Relaxed point defects in LiZr2Cu3O6 (P63/mcm)

Each is one defect in a periodic cell, named by the atoms that it adds and removes. Nearby atoms may have rearranged, and its site needn't be the most stable one. Unless it was free, the lattice is the bulk crystal's, which may come from another functional.

Cu in place of one O atom (Cu19Li6O35Zr12, charge -4, atomic moments summing to 0.7 μB), loosely relaxed in r2SCAN:
72
Lattice="8.401 4.8503 0 0 9.7007 0 0 0 11.4849" pbc="T T T"
Zr 0.055 6.435 0.045
Zr 5.639 6.457 0.014
Zr 0.01 3.186 0.076
Li 2.751 4.763 0.099
Zr 2.865 8.038 0.235
Li 5.647 9.701 0.245
Zr 2.755 11.212 0.386
O 4.801 4.79 1.019
O 1.839 6.353 1.021
O 4.779 7.993 1.038
O 4.765 11.375 1.033
O 1.796 3.267 1.065
O 7.513 9.702 1.065
O 7.336 12.748 1.084
O 7.293 6.732 1.176
Cu 0.525 9.197 1.392
Cu 4.831 4.719 2.846
Cu 1.84 7.4 2.776
Cu 4.016 8.476 2.819
Cu 1.985 2.54 2.904
Cu 8.169 6.053 2.873
Cu 2.095 9.849 2.908
Cu 7.474 9.77 2.885
Cu 4.131 11.073 2.91
Cu 7.407 12.936 2.954
O 1.771 6.527 4.591
O 4.742 8.007 4.617
O 1.813 3.286 4.718
O 4.817 4.795 4.668
O 7.467 6.561 4.666
O 7.541 9.705 4.698
O 4.775 11.422 4.749
O 7.412 12.898 4.792
O 1.68 9.713 4.972
Zr 2.822 8.115 5.502
Zr 2.807 11.311 5.523
Zr 5.619 6.495 5.623
Zr 0.025 3.22 5.736
Zr 0.053 6.481 5.691
Li 2.765 4.835 5.761
Li 8.346 4.857 5.773
Li 5.626 9.719 5.768
Zr 5.586 12.909 5.878
O 3.8 6.577 6.712
O 3.743 3.145 6.817
O 0.84 4.873 6.794
O 6.465 4.904 6.798
O 1.091 7.856 6.819
O 6.572 8.007 6.763
O 3.642 9.702 6.752
O 6.619 11.359 6.816
O 1.059 1.838 6.859
Cu 0.812 4.846 8.611
Cu 6.409 4.868 8.599
Cu 3.78 6.638 8.565
Cu 1.185 7.85 8.627
Cu 6.568 7.995 8.574
Cu 3.519 9.692 8.634
Cu 6.595 11.318 8.615
Cu 1.165 1.804 8.677
Cu 3.664 3.047 8.652
O 0.767 4.819 10.422
O 6.529 4.812 10.408
O 3.823 6.6 10.412
O 6.657 7.913 10.376
O 1.022 7.952 10.447
Li 0.1 9.676 10.442
O 6.628 11.359 10.413
O 1.015 1.659 10.512
O 3.695 3.055 10.488
O 3.437 9.69 10.523
Zr 5.541 12.855 11.368

Cu in place of one Zr atom (Cu19Li6O36Zr11, charge -3), loosely relaxed in r2SCAN:
72
Lattice="8.401 4.8503 0 0 9.7007 0 0 0 11.4849" pbc="T T T"
Zr 5.596 3.231 0.077
Cu 0.039 3.23 0.16
O 4.783 4.879 1.037
O 4.591 11.406 1.046
O 7.428 12.831 1.044
O 1.983 3.251 1.108
O 7.442 6.404 1.086
O 1.793 6.573 1.088
O 4.605 7.963 1.086
O 1.993 9.709 1.085
O 7.378 9.792 1.097
Cu 1.952 3.23 2.901
Cu 4.766 4.889 2.854
Cu 7.425 6.43 2.881
Cu 1.795 6.539 2.9
Cu 4.631 7.986 2.898
Cu 1.982 9.727 2.895
Cu 7.441 9.783 2.888
Cu 4.591 11.381 2.864
Cu 7.45 12.84 2.862
O 1.911 3.139 4.729
O 4.762 4.942 4.693
O 1.765 6.508 4.73
O 7.363 6.494 4.713
O 4.686 7.977 4.728
O 1.965 9.778 4.724
O 7.549 9.79 4.716
O 4.554 11.351 4.702
O 7.504 12.821 4.7
Zr 0.002 3.24 5.514
Zr 5.604 3.237 5.497
Zr 2.8 8.087 5.564
Li 0 0.016 5.736
Li 2.796 4.846 5.745
Li 5.614 9.697 5.742
Zr 2.805 1.621 5.97
Zr 0.004 6.464 5.968
Zr 5.61 6.471 5.963
O 0.897 1.722 6.747
O 6.649 8.065 6.749
O 3.86 3.211 6.759
O 0.853 4.766 6.767
O 6.452 4.764 6.76
O 3.715 6.57 6.787
O 1.037 8.056 6.788
O 3.659 9.628 6.794
O 6.502 11.438 6.758
Cu 0.973 1.557 8.57
Cu 3.809 3.16 8.588
Cu 6.429 4.825 8.59
Cu 0.93 4.89 8.596
Cu 3.779 6.544 8.627
Cu 0.98 8.007 8.626
Cu 6.472 8.087 8.571
Cu 3.64 9.696 8.634
Cu 6.575 11.424 8.588
O 0.969 1.484 10.358
O 3.803 3.125 10.399
O 6.406 4.844 10.402
O 0.989 4.895 10.388
O 3.799 6.557 10.447
O 0.978 7.967 10.444
O 6.4 8.122 10.357
O 6.598 11.443 10.398
O 3.62 9.712 10.453
Zr 5.784 6.579 11.449
Zr 2.619 1.718 11.455
Li 2.791 4.836 11.478
Li 8.399 4.867 11.462
Zr 0 6.258 11.466
Zr 2.795 8.083 11.453
Li 5.616 9.685 11.477

Cu in place of one Zr atom (Cu19Li6O36Zr11, charge -2, atomic moments summing to 1 μB), loosely relaxed in r2SCAN:
72
Lattice="8.401 4.8503 0 0 9.7007 0 0 0 11.4849" pbc="T T T"
Li 2.705 4.788 0.037
Cu 8.385 8.083 0.012
Li 5.622 9.7 0.044
Zr 8.369 11.167 0.044
Zr 5.585 3.242 0.066
O 1.752 3.163 1.016
O 7.512 6.563 1.019
O 4.552 11.444 1.05
O 4.81 4.904 1.061
O 1.821 6.52 1.076
O 4.62 7.97 1.077
O 2.001 9.688 1.062
O 7.329 9.883 1.148
O 7.423 12.872 1.052
Cu 1.759 3.155 2.832
Cu 7.492 6.598 2.831
Cu 4.783 4.905 2.874
Cu 1.811 6.516 2.898
Cu 4.655 8.016 2.895
Cu 1.991 9.708 2.873
Cu 7.403 9.802 2.931
Cu 4.613 11.377 2.862
Cu 7.449 12.841 2.875
O 1.885 3.137 4.673
O 4.76 4.932 4.702
O 1.765 6.505 4.732
O 7.349 6.545 4.665
O 4.696 7.996 4.726
O 1.974 9.763 4.697
O 4.574 11.363 4.695
O 7.506 12.823 4.711
O 7.535 9.789 4.752
Zr 0.007 3.244 5.536
Zr 5.613 3.243 5.531
Zr 2.81 8.089 5.569
Li 2.815 4.847 5.722
Li 0.019 9.704 5.729
Li 5.619 9.703 5.768
Zr 2.811 1.623 5.91
Zr 5.623 6.479 5.93
Zr 0.008 6.461 5.972
O 0.907 1.704 6.718
O 3.842 3.202 6.761
O 0.843 4.767 6.814
O 6.465 4.786 6.765
O 3.736 6.579 6.78
O 6.666 8.029 6.805
O 1.046 8.056 6.794
O 3.649 9.648 6.794
O 6.511 11.447 6.783
Cu 0.957 1.519 8.534
Cu 3.792 3.189 8.593
Cu 6.46 4.837 8.596
Cu 3.818 6.559 8.606
Cu 0.982 8.029 8.628
Cu 6.679 8.073 8.645
Cu 3.648 9.691 8.63
Cu 6.567 11.438 8.608
Cu 0.799 4.745 8.656
O 1.02 1.386 10.314
O 3.771 3.169 10.414
O 6.42 4.855 10.415
O 3.851 6.588 10.418
O 0.991 7.926 10.441
O 6.583 11.456 10.42
O 0.818 4.77 10.472
O 6.625 8.097 10.456
O 3.668 9.687 10.453
Li 0.013 0.016 11.41
Zr 2.655 1.668 11.41
Zr 5.743 6.551 11.464
Zr 2.798 8.067 11.467

Zr in place of one O atom (Cu18Li6O35Zr13, charge +2), loosely relaxed in r2SCAN:
72
Lattice="8.401 4.8503 0 0 9.7007 0 0 0 11.4849" pbc="T T T"
Zr 5.69 6.559 0.017
Zr 2.877 8.158 0.043
Zr 0.07 6.523 0.054
Zr 2.921 1.775 0.201
Li 5.735 9.743 0.253
O 1.879 3.418 0.945
O 7.498 6.716 1.014
O 4.716 8.106 1.041
O 7.637 9.729 1.019
O 4.878 11.423 0.988
O 4.868 4.923 1.052
O 7.519 12.813 1.39
O 1.658 6.988 1.472
Cu 2.171 10.148 2.435
Cu 2.066 2.994 2.787
Cu 7.545 6.615 2.832
Cu 4.185 11.335 2.804
Cu 4.631 4.777 2.858
Cu 1.897 5.423 2.871
Cu 4.643 8.135 2.864
Cu 7.641 9.675 2.855
Cu 6.344 12.339 2.928
Zr 0.668 8.096 2.995
O 1.591 6.784 4.392
O 1.766 9.478 4.413
O 7.453 12.79 4.526
O 1.769 3.225 4.649
O 7.399 6.561 4.648
O 4.723 4.786 4.682
O 4.551 7.985 4.679
O 7.577 9.656 4.688
O 4.749 11.334 4.659
Zr 2.754 11.227 5.315
Li 5.594 9.653 5.634
Zr 5.583 6.441 5.657
Zr 0.006 3.169 5.793
Zr 5.527 3.195 5.815
Zr 2.766 8.055 5.794
Zr 8.349 11.252 5.781
Li 2.814 4.649 5.997
Li 8.382 4.857 6.034
O 1.034 1.615 6.688
O 3.714 3.016 6.716
O 3.452 9.724 6.709
O 6.437 4.839 6.762
O 0.907 4.852 6.768
O 3.717 6.495 6.771
O 0.934 7.958 6.806
O 6.54 7.966 6.755
O 6.583 11.384 6.798
Cu 1.173 1.677 8.545
Cu 3.782 3.022 8.571
Cu 6.508 4.849 8.593
Cu 0.965 4.988 8.597
Cu 3.687 6.572 8.628
Cu 6.575 8.031 8.57
Cu 3.379 9.786 8.598
Cu 6.708 11.528 8.616
Cu 1.015 8.024 8.653
O 1.134 1.764 10.41
O 3.927 3.2 10.421
O 6.569 4.945 10.431
O 0.984 5.027 10.431
O 6.623 8.073 10.384
O 6.787 11.594 10.435
O 3.757 6.602 10.49
O 1.042 8.099 10.512
O 3.438 9.797 10.499
Li 0.095 0.15 10.963
Li 2.924 4.793 11.109
Zr 0.089 3.3 11.331
Zr 5.705 3.325 11.475

Zr in place of one O atom (Cu18Li6O35Zr13, charge +4), loosely relaxed in r2SCAN:
72
Lattice="8.401 4.8503 0 0 9.7007 0 0 0 11.4849" pbc="T T T"
Zr 0.05 6.529 0.003
Zr 0.055 3.286 0.05
Zr 2.881 8.14 0.117
Zr 5.717 3.357 0.176
Li 5.695 9.755 0.165
O 1.952 3.204 0.971
O 4.754 5.004 1.002
O 7.404 6.647 1.01
O 4.742 8.07 1.011
O 4.686 11.418 0.977
O 7.65 9.765 1.085
O 7.503 12.872 1.41
O 1.62 7.034 1.508
Cu 2.423 10.106 2.3
Cu 1.892 3.094 2.779
Cu 4.58 4.938 2.812
Cu 7.433 6.566 2.824
Cu 4.662 8.083 2.838
Cu 4.618 11.301 2.793
Cu 1.98 5.534 2.854
Cu 7.667 9.631 2.9
Cu 6.356 13.051 2.97
Zr 0.728 8.182 3.077
O 1.57 6.811 4.4
O 1.884 9.504 4.372
O 7.513 12.812 4.526
O 1.759 3.058 4.586
O 4.755 4.771 4.618
O 7.383 6.541 4.644
O 4.635 11.301 4.616
O 4.562 7.933 4.659
O 7.595 9.679 4.721
Zr 2.739 11.196 5.521
Li 5.593 9.614 5.643
Zr 5.594 6.418 5.682
Zr 8.379 8.012 5.746
Zr 5.539 12.871 5.748
Zr 2.801 8.008 5.776
Zr 8.354 11.244 5.872
Li 2.825 4.676 6.106
Li 8.348 14.507 6.18
O 1.008 1.607 6.72
O 3.729 3.008 6.7
O 3.704 6.435 6.747
O 3.507 9.661 6.724
O 0.909 4.814 6.791
O 6.397 4.783 6.761
O 6.548 7.946 6.752
O 0.966 7.966 6.823
O 6.563 11.399 6.813
Cu 3.872 3.093 8.538
Cu 1.083 1.677 8.557
Cu 6.424 4.786 8.597
Cu 0.944 4.951 8.641
Cu 3.658 6.553 8.601
Cu 6.603 8.044 8.571
Cu 3.453 9.671 8.582
Cu 1.026 8.006 8.679
Cu 6.669 11.521 8.658
O 1.027 1.759 10.394
O 3.976 3.258 10.367
O 6.521 4.873 10.432
O 6.695 8.112 10.386
O 3.518 9.693 10.439
O 0.97 4.982 10.493
O 3.705 6.62 10.457
O 1.046 8.114 10.542
O 6.708 11.594 10.501
Li 0.033 0.128 10.917
Li 2.953 4.832 11.108
Zr 2.92 1.773 11.257
Zr 5.661 6.571 11.318

Zr in place of one O atom (Cu18Li6O35Zr13, charge +6), loosely relaxed in r2SCAN:
72
Lattice="8.401 4.8503 0 0 9.7007 0 0 0 11.4849" pbc="T T T"
Zr 0.036 3.174 0.137
Li 5.68 9.66 0.203
Zr 5.695 12.923 0.223
O 4.711 4.884 1.032
O 4.573 7.955 0.967
O 4.536 11.289 0.98
O 7.368 6.549 1.115
O 7.658 9.687 1.12
O 1.782 2.484 1.295
O 1.673 7.125 1.366
O 7.475 12.71 1.407
Cu 1.752 1.049 2.587
Cu 4.738 4.89 2.845
Cu 2.542 5.942 2.784
Cu 4.673 7.884 2.798
Cu 4.417 11.269 2.816
Cu 1.962 3.406 2.944
Cu 7.406 6.567 2.924
Cu 7.643 9.65 2.939
Zr 0.623 8.011 3.038
Cu 6.299 12.595 2.953
O 1.812 9.414 3.876
O 1.562 6.758 4.369
O 7.499 12.774 4.498
O 4.858 4.892 4.644
O 4.669 8.013 4.621
O 4.581 11.447 4.631
O 7.383 6.595 4.726
O 1.886 3.328 4.768
O 7.611 9.782 4.754
Zr 2.823 8.124 5.528
Li 5.608 9.71 5.596
Zr 5.691 3.293 5.665
Zr 8.377 8.098 5.709
Zr 2.865 1.83 5.839
Zr 5.598 6.522 5.824
Li 2.823 4.814 5.964
Zr 0.009 6.425 5.998
Li 8.361 4.937 6.286
O 3.618 6.575 6.623
O 3.482 9.715 6.62
O 1.003 1.686 6.728
O 1.027 8.1 6.692
O 3.875 3.255 6.781
O 6.44 4.856 6.812
O 6.593 8.044 6.824
O 6.59 11.506 6.846
O 0.878 4.843 6.913
Cu 3.638 6.539 8.464
Cu 1.054 8.002 8.544
Cu 3.409 9.648 8.481
Cu 1.054 1.737 8.556
Cu 3.94 3.259 8.595
Cu 6.376 4.765 8.639
Cu 6.662 8.04 8.647
Cu 6.661 11.483 8.688
Cu 0.982 4.849 8.759
O 3.805 6.466 10.303
O 0.991 1.707 10.388
O 3.934 3.246 10.417
O 0.983 7.994 10.407
O 3.476 9.643 10.353
O 6.468 4.752 10.478
O 6.716 7.987 10.479
O 6.664 11.468 10.537
O 1.083 4.825 10.64
Li 8.398 4.851 10.589
Li 3.044 4.834 10.986
Zr 2.922 1.72 11.144
Zr 2.902 7.932 11.264
Zr 5.697 6.444 11.434
Zr 0.042 6.421 11.476

Zr in place of one O atom (Cu18Li6O35Zr13, charge -2, atomic moments summing to 1.5 μB), loosely relaxed in r2SCAN:
72
Lattice="8.401 4.8503 0 0 9.7007 0 0 0 11.4849" pbc="T T T"
Li 2.743 4.853 0.016
Li 5.643 9.683 0.198
Zr 0.005 3.218 0.348
Zr 2.863 11.3 0.3
Zr 2.845 8.049 0.364
Zr 8.372 14.482 0.651
O 4.829 4.845 0.912
O 1.982 3.329 0.971
O 1.757 6.399 1.006
O 7.237 6.441 1.043
O 4.802 7.922 1.024
O 7.367 12.741 1.016
O 7.52 9.755 1.125
O 4.771 11.438 1.1
Cu 1.921 9.763 2.497
Cu 4.786 4.852 2.75
Cu 1.792 2.837 2.876
Cu 1.864 7.297 2.852
Cu 3.978 8.465 2.872
Cu 7.93 9.007 2.904
Cu 4 11.022 2.892
Cu 8.209 6.352 2.976
Cu 8.238 13.608 3.178
O 4.786 4.871 4.577
O 1.77 6.509 4.667
O 4.683 8.009 4.672
O 7.628 9.695 4.674
O 4.532 11.351 4.717
O 7.47 12.842 4.744
O 1.955 3.12 4.791
O 7.454 6.44 4.81
O 1.805 9.788 5.051
Zr 0.054 3.209 5.618
Li 2.815 4.843 5.6
Zr 2.786 8.095 5.565
Zr 5.585 12.897 5.559
Zr 5.598 6.494 5.744
Li 8.339 4.834 5.771
Zr 0.019 6.428 5.795
Li 5.606 9.657 5.879
Zr 2.813 11.278 5.987
O 6.526 11.36 6.739
O 3.897 3.2 6.828
O 0.803 4.811 6.84
O 6.34 4.795 6.782
O 3.775 6.555 6.765
O 6.613 8.001 6.797
O 1.09 7.827 6.931
O 3.69 9.61 6.93
O 1.046 1.937 7.059
Cu 3.828 3.168 8.629
Cu 6.189 4.742 8.586
Cu 3.692 6.555 8.591
Cu 6.684 8.029 8.621
Cu 6.53 11.32 8.552
Cu 0.806 4.755 8.655
Cu 1.211 7.765 8.753
Cu 3.586 9.605 8.771
Cu 1.154 2.033 8.884
Li 0.068 9.728 9.544
O 3.754 3.041 10.428
O 6.668 4.798 10.387
O 3.652 6.561 10.426
O 6.731 7.982 10.446
O 6.579 11.331 10.366
O 0.783 4.713 10.474
O 0.914 8.191 10.591
O 3.5 9.671 10.626
O 0.909 1.471 10.707
Zr 5.535 6.508 11.262
Zr 0.001 6.362 11.448
Zr 5.564 12.861 11.397

Zr in place of one O atom (Cu18Li6O35Zr13, charge -4), loosely relaxed in r2SCAN:
72
Lattice="8.401 4.8503 0 0 9.7007 0 0 0 11.4849" pbc="T T T"
Zr 5.562 6.4 0.047
Zr 8.341 7.972 0.064
Li 5.543 9.604 0.196
Zr 5.543 12.877 0.296
Zr 2.657 11.079 0.503
O 7.74 13.16 0.62
O 4.528 7.954 0.873
O 1.748 6.722 0.998
O 7.48 9.578 0.989
O 1.778 3.242 1.105
O 4.604 4.884 1.057
O 4.637 11.125 1.084
O 7.208 6.687 1.191
Zr 0.738 8.472 2.092
Cu 3.614 8.519 2.581
Cu 7.898 10.568 2.721
Cu 8.332 6.153 2.756
Cu 2.056 6.27 2.808
Cu 4.888 4.295 2.889
Cu 1.974 3.139 2.964
Cu 4.566 11.409 2.968
Cu 6.742 12.567 3.015
Cu 2.208 10.338 3.151
O 4.731 8.054 4.513
O 7.723 9.649 4.504
O 1.99 6.455 4.636
O 7.504 6.609 4.619
O 4.674 4.961 4.705
O 1.99 3.2 4.835
O 7.534 13.099 4.841
O 4.514 11.386 4.863
O 1.866 9.935 5.05
Zr 2.9 8.2 5.431
Zr 0.025 6.506 5.504
Zr 0.047 3.29 5.635
Zr 5.626 3.329 5.612
Zr 5.657 6.578 5.573
Li 2.883 5.003 5.715
Li 0.032 9.712 5.812
Li 5.607 9.768 5.891
Zr 2.853 1.693 6.142
O 1.125 7.92 6.609
O 3.853 6.728 6.684
O 6.613 8.102 6.715
O 6.642 11.428 6.714
O 0.771 4.951 6.76
O 6.397 4.953 6.774
O 3.771 9.658 6.851
O 0.973 1.936 7.014
O 3.959 3.238 7.006
Cu 1.138 7.739 8.387
Cu 3.809 6.558 8.49
Cu 6.587 8.016 8.539
Cu 6.253 4.833 8.587
Cu 0.777 4.876 8.583
Cu 6.544 11.407 8.582
Cu 3.636 9.739 8.672
Cu 1.065 1.779 8.817
Cu 3.888 3.041 8.84
O 0.979 7.749 10.171
O 3.765 6.302 10.299
O 0.821 4.755 10.418
O 6.279 4.761 10.408
O 6.606 7.859 10.35
O 3.44 9.77 10.491
O 6.491 11.393 10.457
O 0.954 1.51 10.625
O 3.758 2.979 10.674
Li 8.315 14.314 10.703
Zr 2.811 7.958 11.109
Li 2.832 4.584 11.292
Zr 8.281 11.175 11.435

Zr in place of one O atom (Cu18Li6O35Zr13, charge +3, atomic moments summing to 0.7 μB), loosely relaxed in r2SCAN:
72
Lattice="8.401 4.8503 0 0 9.7007 0 0 0 11.4849" pbc="T T T"
Zr 0.057 3.275 0.076
Zr 2.909 8.138 0.146
Li 5.699 9.738 0.159
Zr 5.732 3.334 0.273
O 4.674 11.365 0.939
O 1.968 3.198 0.959
O 4.74 5.01 1
O 7.407 6.624 1.019
O 4.77 8.057 1.018
O 7.654 9.774 1.074
O 7.629 12.886 1.375
O 1.666 6.982 1.485
Cu 2.488 10.06 2.325
Cu 1.91 3.144 2.775
Cu 4.623 4.836 2.839
Cu 7.388 6.572 2.837
Cu 4.641 8.084 2.85
Cu 4.597 11.331 2.782
Cu 2.27 5.632 2.884
Cu 7.603 9.652 2.891
Cu 6.43 12.921 2.918
Zr 0.778 8.16 3.05
O 1.582 6.792 4.411
O 1.885 9.509 4.377
O 7.569 12.832 4.508
O 1.733 3.043 4.58
O 4.56 11.209 4.621
O 4.597 4.887 4.689
O 7.314 6.546 4.656
O 4.562 7.943 4.682
O 7.557 9.715 4.714
Zr 5.53 12.888 5.503
Li 5.543 9.62 5.619
Zr 2.723 11.228 5.604
Zr 2.782 8.029 5.747
Zr 8.346 8.031 5.688
Zr 5.56 6.42 5.783
Zr 8.334 11.266 5.899
Li 2.858 4.703 6.083
Li 8.309 4.805 6.166
O 0.942 1.63 6.732
O 3.759 3.023 6.664
O 6.362 4.74 6.738
O 3.48 9.656 6.747
O 0.884 4.813 6.781
O 3.665 6.482 6.794
O 0.953 7.985 6.824
O 6.543 7.988 6.767
O 6.53 11.49 6.776
Cu 3.936 3.104 8.514
Cu 1.038 1.671 8.569
Cu 6.397 4.728 8.59
Cu 0.935 4.926 8.632
Cu 3.638 6.57 8.637
Cu 6.604 8.056 8.583
Cu 3.439 9.662 8.592
Cu 6.631 11.598 8.635
Cu 1.036 8.025 8.678
O 1.017 1.74 10.408
O 3.998 3.254 10.361
O 6.514 4.842 10.44
O 6.704 8.097 10.396
O 3.529 9.68 10.44
O 0.974 4.949 10.48
O 3.705 6.606 10.481
O 1.081 8.115 10.537
O 6.719 11.618 10.491
Li 0.026 0.101 10.962
Zr 2.936 1.776 11.226
Li 2.983 4.818 11.157
Zr 5.667 6.541 11.311
Zr 0.07 6.525 11.445

Zr in place of one O atom (Cu18Li6O35Zr13, charge +1, atomic moments summing to 0.6 μB), loosely relaxed in r2SCAN:
72
Lattice="8.401 4.8503 0 0 9.7007 0 0 0 11.4849" pbc="T T T"
Zr 0.066 6.534 0.033
Zr 5.703 6.569 0.02
Zr 2.872 8.177 0.068
Li 5.711 9.755 0.237
Zr 2.897 1.758 0.254
O 1.877 3.461 0.935
O 4.866 4.922 1.041
O 7.487 6.723 1.013
O 4.731 8.107 1.033
O 7.628 9.745 1.016
O 4.881 11.452 1.006
O 1.638 7.01 1.437
O 7.492 12.797 1.373
Cu 2.012 10.21 2.449
Cu 2.03 3.033 2.795
Cu 4.62 4.771 2.848
Cu 7.975 6.264 2.806
Cu 4.095 11.271 2.806
Cu 1.934 5.474 2.878
Cu 4.58 8.195 2.853
Cu 7.634 9.699 2.851
Cu 6.277 12.303 2.918
Zr 0.582 8.145 2.953
O 1.579 6.804 4.401
O 1.812 9.489 4.527
O 7.434 12.785 4.511
O 7.423 6.556 4.618
O 4.753 11.329 4.649
O 1.775 3.23 4.676
O 4.725 4.769 4.672
O 4.544 8.003 4.668
O 7.568 9.642 4.681
Zr 2.763 11.223 5.333
Zr 5.594 6.45 5.589
Li 5.603 9.653 5.628
Zr 8.37 11.242 5.745
Zr 0.002 3.151 5.785
Zr 2.771 8.063 5.815
Zr 5.537 12.891 5.816
Li 2.832 4.654 5.992
Li 8.394 4.856 6
O 1.043 1.623 6.715
O 3.73 3.019 6.73
O 6.441 4.847 6.744
O 6.532 7.952 6.742
O 3.481 9.726 6.741
O 0.907 4.847 6.764
O 3.751 6.481 6.77
O 0.928 7.942 6.817
O 6.595 11.381 6.781
Cu 1.181 1.671 8.572
Cu 3.779 3.022 8.581
Cu 6.507 4.862 8.579
Cu 0.957 4.984 8.59
Cu 3.717 6.566 8.626
Cu 6.548 8.032 8.557
Cu 3.415 9.791 8.624
Cu 6.699 11.517 8.599
Cu 1.012 8.033 8.658
O 1.133 1.763 10.437
O 3.901 3.189 10.429
O 6.576 4.945 10.419
O 0.966 5.027 10.42
O 6.616 8.09 10.372
O 6.768 11.589 10.42
O 3.757 6.609 10.491
O 1.041 8.117 10.511
O 3.453 9.815 10.52
Li 0.087 0.174 11.034
Li 2.918 4.797 11.131
Zr 0.075 3.297 11.357
Zr 5.689 3.331 11.451

Zr in place of one O atom (Cu18Li6O35Zr13, charge +5, atomic moments summing to 0.6 μB), loosely relaxed in r2SCAN:
72
Lattice="8.401 4.8503 0 0 9.7007 0 0 0 11.4849" pbc="T T T"
Zr 0.064 3.297 0.022
Zr 0.032 6.536 0.043
Zr 2.887 8.085 0.003
Zr 5.715 3.366 0.212
Li 5.682 9.76 0.167
O 1.951 3.149 0.974
O 4.707 5.018 0.985
O 7.424 6.645 1.006
O 4.699 8.079 0.995
O 4.641 11.42 0.979
O 7.649 9.751 1.095
O 1.63 7.105 1.506
O 7.473 12.859 1.461
Cu 2.484 10.164 2.505
Cu 1.904 3.102 2.783
Cu 4.534 4.954 2.794
Cu 1.982 5.566 2.826
Cu 7.457 6.54 2.815
Cu 4.631 8.081 2.817
Cu 4.636 11.331 2.797
Cu 7.688 9.64 2.91
Cu 6.336 13.165 3.01
Zr 0.685 8.14 3.141
O 1.89 9.493 4.282
O 1.556 6.785 4.418
O 7.513 12.788 4.544
O 1.768 3.066 4.589
O 4.797 4.738 4.584
O 7.401 6.527 4.628
O 4.557 7.924 4.637
O 4.657 11.312 4.619
O 7.615 9.681 4.731
Zr 2.766 11.224 5.539
Zr 5.607 6.41 5.645
Li 5.596 9.605 5.629
Zr 8.381 8 5.747
Zr 2.81 7.989 5.778
Zr 5.561 12.864 5.779
Zr 8.356 11.217 5.926
Li 2.812 4.669 6.087
Li 8.338 14.51 6.238
O 1.019 1.591 6.707
O 3.727 3.014 6.697
O 3.705 6.414 6.714
O 6.546 7.925 6.741
O 3.51 9.651 6.702
O 0.909 4.789 6.824
O 6.392 4.79 6.767
O 0.971 7.976 6.809
O 6.562 11.386 6.847
Cu 1.093 1.671 8.541
Cu 3.878 3.121 8.53
Cu 6.392 4.787 8.604
Cu 3.671 6.53 8.565
Cu 6.598 8.026 8.563
Cu 3.445 9.662 8.56
Cu 0.958 4.95 8.674
Cu 1.02 8.009 8.665
Cu 6.658 11.516 8.693
O 1.032 1.759 10.375
O 3.982 3.286 10.354
O 6.498 4.865 10.443
O 3.724 6.607 10.417
O 6.694 8.104 10.381
O 3.508 9.697 10.424
O 0.988 5.005 10.528
O 1.013 8.116 10.53
O 6.693 11.6 10.537
Li 0.014 0.129 10.802
Li 2.973 4.842 11.124
Zr 2.941 1.808 11.199
Zr 5.688 6.574 11.349

Zr in place of one O atom (Cu18Li6O35Zr13, charge -1, atomic moments summing to 0.7 μB), loosely relaxed in r2SCAN:
72
Lattice="8.401 4.8503 0 0 9.7007 0 0 0 11.4849" pbc="T T T"
Li 2.737 4.84 0.059
Zr 8.393 8.111 0.146
Li 5.62 9.691 0.11
Zr 2.868 11.31 0.312
Zr 2.867 8.065 0.378
Zr 8.385 14.534 0.633
O 4.876 4.846 0.961
O 1.777 6.39 0.978
O 7.398 12.758 1.019
O 1.838 3.265 1.052
O 7.354 6.565 1.086
O 4.826 7.945 1.051
O 7.54 9.743 1.061
O 4.778 11.458 1.104
Cu 1.938 9.671 2.523
Cu 4.807 4.852 2.79
Cu 1.88 2.601 2.886
Cu 1.927 7.193 2.859
Cu 4.009 8.416 2.886
Cu 7.558 9.71 2.889
Cu 4.058 10.947 2.886
Cu 8.213 13.341 3.048
Cu 8.244 6.014 3.075
O 4.776 4.85 4.608
O 1.841 3.059 4.732
O 1.778 6.492 4.689
O 4.684 8.01 4.688
O 7.612 9.679 4.697
O 4.532 11.356 4.716
O 7.441 12.808 4.726
O 7.455 6.5 4.765
O 1.799 9.754 5.037
Zr 2.795 8.083 5.589
Zr 5.577 12.885 5.611
Zr 0.032 3.207 5.712
Li 2.77 4.844 5.652
Li 8.328 4.808 5.66
Zr 5.591 6.476 5.721
Zr 0.022 6.454 5.804
Li 5.589 9.648 5.888
Zr 2.799 11.264 5.939
O 3.852 3.184 6.839
O 0.855 4.823 6.811
O 6.347 4.8 6.793
O 3.792 6.557 6.786
O 6.582 8 6.79
O 6.53 11.351 6.758
O 1.087 7.825 6.942
O 3.667 9.624 6.937
O 1.053 1.935 7.059
Cu 0.9 4.822 8.618
Cu 6.182 4.793 8.604
Cu 3.737 6.556 8.615
Cu 6.57 8.014 8.598
Cu 6.518 11.324 8.566
Cu 3.78 3.201 8.653
Cu 1.262 7.764 8.759
Cu 3.595 9.621 8.783
Cu 1.227 2.002 8.866
Li 0.066 9.715 9.505
O 0.818 4.759 10.426
O 6.69 4.826 10.416
O 6.679 7.994 10.406
O 6.585 11.349 10.376
O 3.721 3.105 10.472
O 3.707 6.575 10.455
O 0.943 8.216 10.591
O 3.534 9.692 10.647
O 0.93 1.482 10.67
Zr 5.549 6.508 11.34
Zr 0.036 6.427 11.409
Zr 5.566 12.871 11.393
